Relaxed structures from a DFT study of an O vacancy near the interface of nitrided SiO2 on the polar faces of 4H-SiC

They can include metastable forms and reference structures, such as a clean host or a free molecule. Learned potentials proposed many of the starting structures, and made any amorphous part.

A periodic cell (C166H6N26O123Si244), relaxed in HSE06:
565
Lattice="10.6704 11.089 0 -11.524 11.089 0 -0.4669 -0.38 26.8402" pbc="T T T"
C -3.494 11.764 0.496
C 7.567 11.785 0.563
C 3.298 7.286 0.705
C 0.216 7.938 0.693
C -9.486 13.146 0.728
C 1.617 13.152 0.742
C 2.87 18.38 0.704
C -0.214 19.035 0.696
C -0.962 2.935 0.82
C -4.752 6.513 0.77
C -1.382 14.028 0.812
C -5.179 17.603 0.762
C 1.222 5.053 0.882
N -2.708 8.774 0.903
N 8.381 8.785 0.912
N -5.68 9.561 0.885
N 5.414 9.562 0.896
N -0.536 10.962 0.908
N 10.551 10.967 0.921
N -6.505 12.46 0.928
C 0.797 16.148 0.886
N -1.841 5.817 1.032
N -8.639 10.246 0.96
N 2.462 10.244 0.967
N 4.588 12.463 0.954
N -4.414 14.696 0.975
N 6.676 14.693 0.999
N -7.32 15.368 0.992
N 3.776 15.371 1.001
N -2.267 16.912 1.027
Si -6.062 7.852 1.303
Si 5.035 7.85 1.306
Si 2.002 8.544 1.348
Si -1.038 9.28 1.313
Si -3.976 10.002 1.255
Si 7.11 10.004 1.278
Si -1.783 12.214 1.306
Si 9.309 12.219 1.328
Si -4.817 12.979 1.318
Si 1.573 19.638 1.349
Si -1.471 20.375 1.317
Si 0.773 3.327 1.442
Si 2.955 5.511 1.441
Si -3.042 7.07 1.423
Si -6.947 10.754 1.376
Si 4.148 10.755 1.389
Si -9.939 11.41 1.376
Si 1.164 11.409 1.378
Si 6.262 12.988 1.374
Si -7.752 13.672 1.375
Si 3.344 13.677 1.393
Si 0.348 14.422 1.446
Si -2.739 15.223 1.444
Si -5.67 15.861 1.447
Si 2.528 16.606 1.445
Si -3.47 18.163 1.42
Si -2.315 4.131 1.456
Si -0.153 6.244 1.485
Si 5.424 15.864 1.46
Si -0.58 17.338 1.485
C -6.098 7.771 3.214
C 4.999 7.77 3.216
C 1.998 8.493 3.243
C -0.963 9.235 3.222
C -3.958 10.026 3.188
C 7.135 10.027 3.203
C -1.832 12.218 3.214
C 9.262 12.22 3.23
C -4.799 12.937 3.227
C 1.571 19.584 3.243
C -1.393 20.326 3.226
C 0.753 3.33 3.307
C -2.26 4.085 3.319
C 2.889 5.56 3.307
C -0.113 6.284 3.334
C -3.112 7.054 3.294
C -6.947 10.731 3.26
C 4.148 10.73 3.271
C -9.939 11.465 3.264
C 1.159 11.465 3.264
C 6.29 12.942 3.262
C -7.802 13.675 3.268
C 3.294 13.679 3.281
C 0.326 14.421 3.309
C -2.685 15.174 3.309
C -5.659 15.913 3.311
C 5.436 15.915 3.322
C 2.462 16.653 3.311
C -0.541 17.376 3.333
C -3.54 18.143 3.292
Si -2.253 10.485 3.85
Si 0.306 1.602 3.897
Si 2.462 3.825 3.921
Si -0.543 4.558 3.935
Si -3.534 5.327 3.937
Si 4.59 6.058 3.915
Si 1.597 6.783 3.92
Si -1.402 7.536 3.917
Si -4.392 8.298 3.868
Si 6.704 8.296 3.873
Si -7.382 9.005 3.874
Si 3.715 9.002 3.878
Si 0.729 9.735 3.884
Si 8.843 10.484 3.86
Si -5.237 11.228 3.877
Si 5.855 11.227 3.895
Si -8.23 11.955 3.9
Si 2.866 11.956 3.907
Si -0.122 12.691 3.892
Si -3.11 13.436 3.888
Si 7.986 13.439 3.905
Si -6.085 14.17 3.895
Si 5.007 14.177 3.916
Si 2.033 14.918 3.927
Si -0.972 15.648 3.933
Si -3.961 16.414 3.93
Si 4.162 17.151 3.92
Si 1.169 17.875 3.921
Si -1.83 18.626 3.917
Si 0.3 20.826 3.885
C 0.304 1.605 5.787
C 2.453 3.832 5.803
C -0.544 4.567 5.812
C -3.536 5.324 5.814
C 4.584 6.06 5.8
C 1.591 6.788 5.807
C -1.406 7.536 5.801
C -4.399 8.282 5.776
C 6.698 8.281 5.779
C -7.383 9.003 5.78
C 3.714 9.001 5.783
C 0.73 9.734 5.78
C -2.257 10.478 5.756
C 8.839 10.478 5.764
C -5.243 11.226 5.78
C 5.852 11.225 5.793
C -8.23 11.96 5.792
C 2.866 11.961 5.798
C -0.124 12.694 5.783
C -3.108 13.437 5.782
C 7.989 13.438 5.795
C -6.085 14.178 5.786
C 5.01 14.181 5.801
C 2.024 14.923 5.807
C -0.972 15.657 5.809
C -3.963 16.412 5.808
C 4.157 17.152 5.804
C 1.164 17.879 5.808
C -1.834 18.625 5.801
C 0.303 20.824 5.781
Si 0.741 3.333 6.413
Si -2.26 4.083 6.413
Si 2.88 5.561 6.419
Si -0.125 6.302 6.415
Si -3.116 7.049 6.423
Si -6.099 7.784 6.422
Si 4.997 7.781 6.422
Si 2.011 8.511 6.427
Si -0.977 9.257 6.413
Si -3.965 9.998 6.406
Si 7.132 9.997 6.412
Si -6.951 10.728 6.413
Si 4.144 10.727 6.419
Si -9.938 11.457 6.402
Si 1.157 11.457 6.402
Si -1.832 12.196 6.393
Si 9.267 12.197 6.4
Si -4.812 12.946 6.414
Si 6.284 12.947 6.424
Si -7.79 13.686 6.411
Si 3.304 13.688 6.418
Si 0.312 14.422 6.411
Si -2.688 15.17 6.406
Si -5.668 15.909 6.421
Si 5.429 15.912 6.429
Si 2.453 16.652 6.421
Si -0.552 17.392 6.414
Si -3.543 18.137 6.422
Si 1.585 19.601 6.427
Si -1.403 20.346 6.416
C -1.406 1.103 8.277
C 0.739 3.337 8.294
C -2.269 4.089 8.284
C -5.248 4.821 8.316
C 2.88 5.562 8.297
C -0.132 6.309 8.29
C -3.115 7.045 8.315
C -6.103 7.777 8.313
C 4.993 7.777 8.313
C -9.09 8.511 8.324
C 2.006 8.511 8.324
C -0.977 9.26 8.307
C -3.969 9.994 8.3
C 7.128 9.994 8.305
C -6.955 10.726 8.31
C 4.14 10.726 8.314
C -9.937 11.453 8.281
C 1.158 11.453 8.28
C -1.834 12.192 8.271
C -4.816 12.951 8.304
C 6.281 12.951 8.312
C -7.788 13.692 8.29
C 3.308 13.692 8.294
C 0.311 14.425 8.292
C -2.696 15.177 8.278
C -5.675 15.909 8.31
C 2.453 16.651 8.298
C -0.559 17.398 8.289
C -3.542 18.134 8.314
C -1.403 20.349 8.309
Si -1.003 2.837 8.867
Si -3.965 3.593 8.94
Si 1.165 5.097 8.891
Si -1.828 5.805 8.935
Si -4.824 6.546 8.947
Si -2.685 8.773 8.939
Si -5.675 9.495 8.946
Si 5.421 9.494 8.947
Si -11.638 10.984 8.936
Si -0.543 10.983 8.932
Si -3.537 11.718 8.931
Si 7.561 11.718 8.937
Si -6.524 12.455 8.937
Si 4.571 12.454 8.941
Si -9.486 13.167 8.886
Si 1.609 13.167 8.886
Si -1.431 13.926 8.862
Si -4.392 14.681 8.933
Si -7.378 15.416 8.948
Si 0.738 16.185 8.889
Si -2.255 16.893 8.931
Si -5.251 17.635 8.944
Si -3.11 19.861 8.941
Si -7.808 7.279 8.958
Si 3.289 7.279 8.958
Si 0.292 8.022 8.952
Si -8.665 10.235 8.954
Si 2.43 10.235 8.955
Si 3.719 15.416 8.951
Si -0.134 19.111 8.952
C -1.013 2.836 10.714
C -9.478 13.157 10.746
C 1.618 13.156 10.745
C -1.44 13.924 10.71
C 0.738 16.199 10.749
C -3.96 3.598 10.833
C 1.165 5.11 10.751
C -1.825 5.802 10.836
C -4.823 6.544 10.843
C -2.685 8.78 10.831
C -5.684 9.484 10.846
C 5.412 9.485 10.846
C -11.633 10.994 10.84
C -0.538 10.992 10.836
C -3.537 11.723 10.827
C 7.561 11.724 10.832
C -6.532 12.456 10.831
C 4.564 12.455 10.834
C -4.387 14.687 10.826
C -2.253 16.891 10.832
C -5.25 17.635 10.838
C -3.11 19.87 10.833
C -7.818 7.271 10.864
C 3.278 7.272 10.864
C 0.277 8.019 10.86
C -8.674 10.23 10.865
C 2.421 10.23 10.864
C -7.378 15.419 10.856
C 3.719 15.418 10.859
C -0.149 19.108 10.86
Si 0.732 3.336 11.141
Si 0.304 14.425 11.138
Si -1.389 1.145 11.436
Si -2.232 4.065 11.438
Si -3.108 7.049 11.436
Si -1.817 12.234 11.431
Si -4.825 12.964 11.436
Si 6.27 12.963 11.441
Si -2.66 15.154 11.433
Si -3.535 18.138 11.433
Si -5.234 4.822 11.483
Si 2.842 5.543 11.491
Si -0.122 6.279 11.492
Si -6.113 7.751 11.495
Si 4.983 7.753 11.493
Si -9.114 8.497 11.486
Si 1.981 8.497 11.487
Si -0.983 9.282 11.472
Si -3.98 10.001 11.451
Si 7.117 10.002 11.453
Si -6.958 10.727 11.46
Si 4.137 10.726 11.46
Si -9.934 11.486 11.502
Si 1.159 11.485 11.498
Si -7.82 13.691 11.459
Si 3.276 13.69 11.461
Si -5.66 15.913 11.475
Si 2.416 16.631 11.491
Si -0.549 17.367 11.487
Si -1.408 20.372 11.475
C 0.731 3.332 12.865
C 0.303 14.42 12.861
C -1.373 1.174 13.334
C -3.102 7.062 13.3
C -3.992 10.012 13.337
C 7.103 10.013 13.339
C 4.129 10.713 13.348
C -1.801 12.262 13.329
C -4.843 12.977 13.305
C 6.251 12.976 13.31
C -3.528 18.151 13.296
C -2.197 4.052 13.355
C -5.196 4.831 13.4
C 2.819 5.507 13.431
C -0.131 6.257 13.449
C -6.134 7.721 13.418
C 4.962 7.726 13.415
C -9.135 8.487 13.371
C 1.96 8.489 13.373
C -0.993 9.315 13.38
C -6.963 10.714 13.351
C -7.838 13.705 13.367
C 3.255 13.703 13.368
C -2.624 15.141 13.351
C -5.621 15.925 13.388
C 2.391 16.592 13.427
C -0.559 17.343 13.44
C -1.417 20.406 13.384
C -9.934 11.51 13.49
C 1.156 11.508 13.482
Si 0.355 1.844 13.888
Si -2.696 2.36 13.922
Si 2.207 3.739 13.88
Si -0.376 4.385 13.895
Si -3.435 5.334 13.922
Si -7.419 8.985 13.928
Si 3.675 8.986 13.931
Si -2.299 10.557 13.939
Si 8.794 10.559 13.944
Si -5.271 11.255 13.942
Si 5.818 11.253 13.944
Si -0.074 12.932 13.883
Si -3.12 13.449 13.919
Si 1.778 14.827 13.879
Si -0.804 15.474 13.889
Si -3.862 16.424 13.917
Si -1.426 7.589 13.961
Si -4.403 8.267 13.967
Si 6.695 8.267 13.965
Si -8.191 11.982 14.001
Si 2.897 11.978 13.995
Si -6.105 14.222 13.984
Si 4.987 14.215 13.996
Si -1.85 18.675 13.952
Si -6.553 5.958 14.06
Si 4.549 5.965 14.051
Si 1.564 6.742 14.09
Si -10.384 9.747 14.065
Si 0.705 9.749 14.063
Si 1.135 17.825 14.083
C 0.732 3.301 15.178
C 0.301 14.39 15.174
H -4.388 8.266 15.446
H 6.711 8.261 15.445
O -3.138 5.459 15.533
O -3.567 16.548 15.53
O -2.723 2.196 15.56
O -7.621 8.944 15.55
O 3.468 8.953 15.553
O -2.545 10.74 15.575
O 8.531 10.748 15.576
O -7.88 12.068 15.623
O 3.19 12.053 15.618
O -3.133 13.281 15.558
O 4.55 5.681 15.69
N -1.604 7.793 15.675
N -5.222 11.51 15.685
N 5.853 11.505 15.688
N -6.148 14.203 15.745
O 4.102 16.749 15.7
N -2.021 18.871 15.665
N 0.709 9.446 15.81
N 4.924 14.185 15.76
N 0.302 20.523 15.811
N 1.631 6.821 15.873
N 1.199 17.893 15.863
Si -3.599 11.847 16.185
Si 7.475 11.852 16.186
H 0.716 3.273 16.265
Si -8.975 8.447 16.29
Si 2.107 8.474 16.294
Si 4.598 12.548 16.294
Si -6.465 12.566 16.284
H 0.283 14.362 16.262
Si -2.109 6.328 16.428
Si -2.54 17.417 16.426
O -0.735 5.457 16.69
Si -0.637 8.797 16.711
Si -6.513 15.592 16.728
Si 4.557 15.571 16.745
O -1.17 16.544 16.701
Si -1.051 19.87 16.692
Si 0.604 6.275 17.178
Si 0.177 17.356 17.178
O -5.002 5.17 17.717
O 0.014 7.694 17.722
O -5.409 16.274 17.712
O -3.314 17.871 17.74
O -0.4 18.783 17.719
O -2.881 6.753 17.751
O -8.522 8.46 17.819
O 2.529 8.545 17.828
O -3.593 11.95 17.766
O 7.463 11.97 17.764
O -7.609 15.027 17.824
O 3.467 14.999 17.849
O -1.757 20.785 17.823
O -1.311 9.704 17.872
O -6.615 12.622 17.899
O 4.404 12.581 17.907
Si -4.231 6.338 18.52
Si -4.656 17.45 18.52
O 1.148 5.678 18.608
O 0.725 16.754 18.604
O -5.133 7.674 18.684
O 5.946 7.683 18.696
Si -7.529 13.686 18.743
O 0.305 0.64 18.808
Si 3.524 13.655 18.773
O -0.217 11.757 18.927
O -9.004 13.072 18.957
O 2.038 13.081 19.056
Si -1.506 21.567 19.209
O 6.032 10.342 19.319
O -5.134 10.355 19.267
Si -1.14 10.464 19.288
Si -3.941 11.46 19.254
Si 7.193 11.477 19.267
Si -8.625 8.854 19.366
Si 2.427 8.901 19.384
O -8.999 10.425 19.423
O 2.007 10.454 19.514
Si -9.793 11.828 19.572
Si -5.563 8.844 19.718
Si 5.515 8.849 19.736
Si 1.215 11.858 19.684
O -2.615 10.757 19.807
O 8.583 10.864 19.767
O -3.669 5.8 19.928
O -4.087 16.923 19.929
Si 0.667 6.39 20.026
O -7.145 8.736 19.993
O 3.924 8.801 19.97
Si 0.253 17.467 20.025
O -0.967 6.212 20.123
O 1.397 7.858 20.089
O -4.123 12.805 20.124
O 6.982 12.819 20.135
O -1.382 17.299 20.119
O 0.999 18.927 20.085
O -6.911 13.907 20.21
O 4.191 13.862 20.223
O -0.807 20.92 20.56
O -0.473 9.847 20.673
Si -2.723 16.6 20.738
Si -2.305 5.517 20.751
O -2.619 14.972 20.812
O -2.181 3.891 20.87
O -4.809 8.512 21.101
O 6.183 8.465 21.147
O -10.126 11.979 21.163
Si -3.188 2.704 21.338
O 0.856 12 21.275
Si -3.611 13.788 21.317
O 1.184 5.679 21.392
O 0.764 16.756 21.395
Si -6.406 13.694 21.725
Si 4.696 13.694 21.743
Si -10.895 10.698 21.827
Si 0.094 10.712 21.949
O -4.984 14.451 21.888
O 6.111 14.469 21.892
O 7.614 10.406 22.149
O -6.122 12.142 22.116
O -2.546 6.139 22.214
O 5.014 12.162 22.181
O -2.949 17.178 22.22
O -3.542 10.456 22.357
O -2.466 1.829 22.496
Si -4.525 9.2 22.515
Si 6.61 9.201 22.5
O -2.855 12.948 22.473
O -0.578 0.06 22.776
O -9.835 9.943 22.794
O -7.53 14.197 22.754
O 3.559 14.209 22.752
O 1.197 9.938 22.854
Si 1.291 5.779 22.995
O -1.086 11.115 22.977
Si 8.534 11.414 22.998
Si 0.872 16.87 22.998
O -5.878 9.762 23.187
Si -2.643 11.5 23.199
O 5.344 9.816 23.282
O 7.351 8.138 23.416
O 1.848 4.368 23.515
Si -3.378 6.595 23.498
O 2.33 6.92 23.461
O -3.824 8.134 23.46
Si -6.256 11.299 23.49
O 1.411 15.457 23.535
Si -3.784 17.678 23.486
O 1.926 18.002 23.456
Si 4.859 11.323 23.556
O -4.691 5.674 23.699
O -5.115 16.781 23.685
O -0.095 6.098 23.75
O -0.509 17.216 23.75
O -7.799 11.327 23.893
O 3.295 11.291 23.869
Si 3.19 3.659 24.029
Si 2.762 14.752 24.035
Si -9.061 10.371 24.158
Si 2.029 10.359 24.182
O 8.176 11.097 24.562
O -6.506 7.31 24.692
O 4.585 7.31 24.671
O -5.32 11.891 24.695
O 4.202 4.678 24.773
Si -5.804 5.856 24.845
Si 5.296 5.86 24.832
O -2.448 6.554 24.799
Si -8.101 7.528 24.794
Si 2.992 7.519 24.796
O 5.706 11.957 24.805
O 3.767 15.77 24.783
O -2.874 17.622 24.801
O -8.532 9.06 24.914
O 2.566 9.051 24.936
Si -0.971 6.046 25.108
O -10.013 11.231 25.132
O -8.882 13.638 25.07
O 2.238 13.629 25.074
Si -1.386 17.148 25.107
O -0.047 2.172 25.232
O 1.11 11.227 25.177
O -0.445 13.26 25.235
Si -3.801 11.899 25.337
O -3.183 13.436 25.32
O -2.818 2.354 25.369
O -1.134 4.471 25.487
Si 7.174 11.948 25.525
O -1.521 15.57 25.486
Si 1.43 1.66 25.691
Si 1.028 12.752 25.71
Si -1.361 2.909 25.844
Si -1.753 14.012 25.84
O 2.555 6.711 26.141
O -0.291 7.133 26.14
O 2.119 17.816 26.14
O -0.719 18.238 26.142
O -4.988 5.866 26.23
O -5.418 16.969 26.221
H 0.792 4.68 26.633
H 0.371 15.775 26.637
